Relaxed surfaces of Sc2Ge2O7 (Fd-3m)

Miller indices refer to the conventional cell with roughly a = 9.6 Å. A slab's termination, or an adsorbate's site, needn't be the most stable one. Unless it was free, the lattice is the bulk crystal's, which may come from another functional.

A (100) slab (12 Ge, 42 O and 12 Sc atoms), relaxed in r2SCAN+rVV10:
66
Lattice="6.7793 0 0 0 6.7793 0 0 0 29.2811" pbc="T T F"
O 0.172 1.961 6.711
O 3.218 1.961 6.711
Ge 1.695 1.534 7.298
Sc 5.084 1.814 7.496
O 5.084 0.341 8.695
O 1.695 0.531 8.662
O 0.226 4.858 8.715
O 3.164 4.858 8.715
O 5.084 3.107 9.016
Ge 3.436 3.538 9.839
Ge 6.733 3.538 9.839
Sc 3.415 6.48 9.781
Sc 6.754 6.48 9.781
O 1.695 2.979 10.096
O 3.664 2.023 10.948
O 6.505 2.023 10.948
O 1.695 6.701 11.114
O 3.625 4.716 11.178
O 6.544 4.716 11.178
O 5.084 6.73 11.438
Sc 1.695 1.764 11.959
Ge 5.084 1.688 12.156
Ge 5.084 5.087 12.329
Sc 1.695 5.259 12.51
O 5.084 3.379 13.052
O 3.69 1.417 13.404
O 6.479 1.417 13.404
O 1.695 3.364 13.378
O 3.679 5.42 13.471
O 6.49 5.42 13.471
O 1.695 0.028 13.908
Ge 0 0.06 14.641
Ge 3.39 0.06 14.641
Sc 0 3.249 14.641
Sc 3.39 3.249 14.641
O 5.084 0.028 15.373
O 0.289 5.42 15.81
O 3.1 5.42 15.81
O 0.301 1.417 15.877
O 3.089 1.417 15.877
O 5.084 3.364 15.903
O 1.695 3.379 16.229
Sc 5.084 5.259 16.771
Ge 1.695 5.087 16.952
Ge 1.695 1.688 17.125
Sc 5.084 1.764 17.322
O 1.695 6.73 17.843
O 0.236 4.716 18.103
O 3.154 4.716 18.103
O 5.084 6.701 18.167
O 0.274 2.023 18.333
O 3.116 2.023 18.333
O 5.084 2.979 19.185
Ge 0.046 3.538 19.443
Ge 3.344 3.538 19.443
Sc 0.026 6.48 19.5
Sc 3.364 6.48 19.5
O 1.695 3.107 20.265
O 1.695 0.341 20.586
O 5.084 0.531 20.619
O 3.615 4.858 20.566
O 6.554 4.858 20.566
Sc 1.695 1.814 21.785
Ge 5.084 1.534 21.984
O 3.562 1.961 22.57
O 6.607 1.961 22.57

A (100) slab (20 Ge, 70 O and 20 Sc atoms), relaxed in r2SCAN+rVV10 with the first 40 atoms held:
110
Lattice="6.7793 0 0 0 6.7793 0 0 0 38.8685" pbc="T T F"
O 5.084 0 15.427
O 0.291 1.404 15.839
O 3.099 1.404 15.839
O 5.084 3.39 15.839
O 0.291 5.376 15.839
O 3.099 5.376 15.839
O 1.695 3.39 16.251
Ge 1.695 1.695 17.037
Sc 5.084 1.695 17.037
Ge 1.695 5.084 17.037
Sc 5.084 5.084 17.037
O 1.695 0 17.824
O 5.084 0 18.236
O 0.291 1.986 18.236
O 3.099 1.986 18.236
O 0.291 4.793 18.236
O 3.099 4.793 18.236
O 5.084 3.39 18.648
Sc 0 0 19.434
Sc 3.39 0 19.434
Ge 0 3.39 19.434
Ge 3.39 3.39 19.434
O 1.695 3.39 20.221
O 1.695 0 20.633
O 3.681 1.986 20.633
O 6.488 1.986 20.633
O 3.681 4.793 20.633
O 6.488 4.793 20.633
O 5.084 0 21.044
Sc 1.695 1.695 21.831
Ge 5.084 1.695 21.831
Sc 1.695 5.084 21.831
Ge 5.084 5.084 21.831
O 5.084 3.39 22.618
O 3.681 1.404 23.03
O 6.488 1.404 23.03
O 1.695 3.39 23.03
O 3.681 5.376 23.03
O 6.488 5.376 23.03
O 1.695 0 23.441
O 0.172 1.929 6.714
O 3.218 1.929 6.714
Ge 1.695 1.499 7.298
Sc 5.084 1.78 7.498
O 5.084 0.299 8.687
O 1.695 0.481 8.652
O 0.225 4.81 8.719
O 3.165 4.81 8.719
O 5.084 3.067 9.02
Ge 3.434 3.489 9.844
Ge 6.735 3.489 9.844
Sc 3.416 6.437 9.773
Sc 6.753 6.437 9.773
O 1.695 2.928 10.094
O 3.666 1.973 10.943
O 6.503 1.973 10.943
O 1.695 6.662 11.107
O 3.614 4.672 11.184
O 6.555 4.672 11.184
O 5.084 6.673 11.43
Sc 1.695 1.714 11.969
Ge 5.084 1.63 12.161
Ge 5.084 5.037 12.318
Sc 1.695 5.23 12.499
O 5.084 3.331 13.035
O 3.687 1.352 13.389
O 6.482 1.352 13.389
O 1.695 3.339 13.364
O 3.69 5.354 13.492
O 6.479 5.354 13.492
O 1.695 6.743 13.924
Sc 0.002 3.307 14.61
Sc 3.388 3.307 14.61
Ge 3.402 0.001 14.657
Ge 6.767 0.001 14.657
Ge 0.012 0.001 24.211
Ge 3.378 0.001 24.211
Sc 3.392 3.307 24.259
Sc 6.777 3.307 24.259
O 5.084 6.743 24.944
O 0.301 5.354 25.377
O 3.089 5.354 25.377
O 0.297 1.352 25.479
O 3.092 1.352 25.479
O 5.084 3.339 25.504
O 1.695 3.331 25.833
Sc 5.084 5.23 26.369
Ge 1.695 5.037 26.55
Ge 1.695 1.63 26.707
Sc 5.084 1.714 26.9
O 1.695 6.673 27.439
O 0.224 4.672 27.685
O 3.166 4.672 27.685
O 5.084 6.662 27.762
O 0.276 1.973 27.925
O 3.114 1.973 27.925
O 5.084 2.928 28.774
Ge 0.044 3.489 29.025
Ge 3.346 3.489 29.025
Sc 0.026 6.437 29.096
Sc 3.364 6.437 29.096
O 1.695 3.067 29.848
O 3.614 4.81 30.149
O 6.555 4.81 30.149
O 1.695 0.299 30.181
O 5.084 0.481 30.216
Sc 1.695 1.78 31.371
Ge 5.084 1.499 31.57
O 3.562 1.929 32.154
O 6.607 1.929 32.154
